Relaxed surfaces of KYTe2 (R-3m)

Miller indices refer to the conventional cell with roughly a = 4.4 Å, c = 24.9 Å. A slab's termination, or an adsorbate's site, needn't be the most stable one. Unless it was free, the lattice is the bulk crystal's, which may come from another functional.

A (10-14) slab (7 K, 14 Te and 7 Y atoms), relaxed in r2SCAN+rVV10 with the first 6 atoms held:
28
Lattice="4.4642 0 0 0 9.6019 0 0 0 35.4618" pbc="T T F"
Te 0 4.866 14.635
Te 2.232 2.661 17.565
K 0 0 17.731
Y 0 4.801 17.731
Te 2.232 6.941 17.896
Te 0 4.736 20.827
Te 0 6.057 7.705
K 2.232 3.329 7.78
Te 0 0.593 8.09
Y 2.232 8.035 8.234
Y 0 0.679 11.194
K 0 5.428 11.165
Te 2.232 8.108 11.197
Te 2.232 2.792 11.339
Te 0 0.597 14.297
Y 2.232 2.73 14.458
K 2.232 7.527 14.537
K 2.232 2.075 20.924
Y 2.232 6.872 21.003
Te 0 9.005 21.164
Te 2.232 6.81 24.123
Te 2.232 1.494 24.265
K 0 4.174 24.297
Y 0 8.923 24.268
Y 2.232 1.567 27.228
Te 0 9.008 27.372
K 2.232 6.273 27.682
Te 0 3.545 27.757
